Relaxed surfaces of PtTe (P63mc)

Miller indices refer to the conventional cell with roughly a = 4.0 Å, c = 13.9 Å. A slab's termination, or an adsorbate's site, needn't be the most stable one. Unless it was free, the lattice is the bulk crystal's, which may come from another functional.

A (0001) slab (4 Pt and 4 Te atoms), relaxed in r2SCAN+D4 with the first 4 atoms held:
8
Lattice="3.94 0 0 -1.97 3.4121 0 0 0 25.3946" pbc="T T F"
Pt 0 0 9.895
Te 0 2.275 11.148
Te 1.97 1.137 14.246
Pt 0 2.275 15.516
Te 0 2.275 7.139
Pt 1.97 1.137 8.392
Pt 0 0 17.012
Te 1.97 1.137 18.261
